Relaxed structures: RuAl(110) on HfO2(100) (polar orthorhombic hafnia structure)

The metal film is strained to fit the substrate, and the learned potential PET-MAD placed it. DFT then relaxed the substrate's upper half and the film's two nearest planes, with the rest of the film rigid.

The substrate's slab alone (24 Hf and 48 O atoms), relaxed in r2SCAN+rVV10:
72
Lattice="0 5.0449 0 -15.0538 0 0 0 0 29.0455" pbc="T T F"
O -15.025 1.264 5.5
O -10.007 1.264 5.5
O -4.989 1.264 5.5
O -12.582 3.974 5.725
O -7.564 3.974 5.725
O -2.546 3.974 5.725
Hf -13.848 2.541 6.446
Hf -8.83 2.541 6.446
Hf -3.812 2.541 6.446
Hf -11.243 0.1 6.627
Hf -6.225 0.1 6.627
Hf -1.207 0.1 6.627
O -12.309 1.667 7.285
O -7.291 1.667 7.285
O -2.273 1.667 7.285
O -14.933 3.818 7.59
O -9.915 3.818 7.59
O -4.897 3.818 7.59
O -14.923 1.307 8.073
O -9.905 1.307 8.073
O -4.887 1.307 8.073
O -12.265 4.288 8.456
O -7.247 4.288 8.456
O -2.229 4.288 8.456
Hf -11.24 2.564 9.026
Hf -6.222 2.564 9.026
Hf -1.204 2.564 9.026
Hf -13.9 0.035 9.335
Hf -8.882 0.035 9.335
Hf -3.864 0.035 9.335
O -12.907 1.829 9.875
O -7.889 1.829 9.875
O -2.871 1.829 9.875
O -10.24 3.781 10.414
O -5.222 3.781 10.414
O -0.204 3.781 10.414
O -10.24 1.259 10.576
O -5.222 1.259 10.576
O -0.204 1.259 10.576
O -12.891 4.322 11.085
O -7.873 4.322 11.085
O -2.855 4.322 11.085
Hf -13.898 2.553 11.652
Hf -8.88 2.553 11.652
Hf -3.862 2.553 11.652
Hf -11.242 0.032 11.956
Hf -6.224 0.032 11.956
Hf -1.206 0.032 11.956
O -12.271 1.749 12.531
O -7.253 1.749 12.531
O -2.235 1.749 12.531
O -14.921 3.827 12.91
O -9.903 3.827 12.91
O -4.885 3.827 12.91
O -14.935 1.291 13.398
O -9.917 1.291 13.398
O -4.899 1.291 13.398
O -12.313 4.177 13.69
O -7.295 4.177 13.69
O -2.277 4.177 13.69
Hf -11.244 2.615 14.357
Hf -6.226 2.615 14.357
Hf -1.208 2.615 14.357
Hf -13.848 0.012 14.536
Hf -8.83 0.012 14.536
Hf -3.812 0.012 14.536
O -12.579 1.442 15.259
O -7.561 1.442 15.259
O -2.543 1.442 15.259
O -15.026 3.782 15.482
O -10.009 3.782 15.482
O -4.991 3.782 15.482

The strained film alone (24 Al and 24 Ru atoms), relaxed in r2SCAN+rVV10:
48
Lattice="0 5.0449 0 -15.0538 0 0 0 0 29.0455" pbc="T T F"
Ru -9.398 0.143 17.734
Ru -1.871 0.143 17.734
Ru -14.416 1.825 17.734
Ru -6.889 1.825 17.734
Ru -11.907 3.506 17.734
Ru -4.38 3.506 17.734
Al -11.907 0.984 17.753
Al -4.38 0.984 17.753
Al -9.398 2.666 17.753
Al -1.871 2.666 17.753
Al -14.416 4.347 17.753
Al -6.889 4.347 17.753
Ru -13.161 0.143 19.826
Ru -5.634 0.143 19.826
Al -8.143 0.984 19.82
Al -0.616 0.984 19.82
Ru -10.652 1.824 19.826
Ru -3.125 1.824 19.826
Al -13.161 2.665 19.82
Al -5.634 2.665 19.82
Ru -8.143 3.506 19.826
Ru -0.616 3.506 19.826
Al -10.652 4.347 19.82
Al -3.125 4.347 19.82
Ru -9.398 0.143 21.898
Ru -1.871 0.143 21.898
Al -11.907 0.984 21.898
Al -4.38 0.984 21.898
Ru -14.416 1.825 21.898
Ru -6.889 1.825 21.898
Al -9.398 2.665 21.898
Al -1.871 2.665 21.898
Ru -11.907 3.506 21.898
Ru -4.38 3.506 21.898
Al -14.416 4.347 21.898
Al -6.889 4.347 21.898
Ru -13.161 0.143 24.003
Ru -5.634 0.143 24.003
Al -8.143 0.984 24.003
Al -0.617 0.984 24.003
Ru -10.652 1.825 24.003
Ru -3.125 1.825 24.003
Al -13.161 2.665 24.003
Al -5.634 2.665 24.003
Ru -8.143 3.506 24.003
Ru -0.617 3.506 24.003
Al -10.652 4.347 24.003
Al -3.125 4.347 24.003
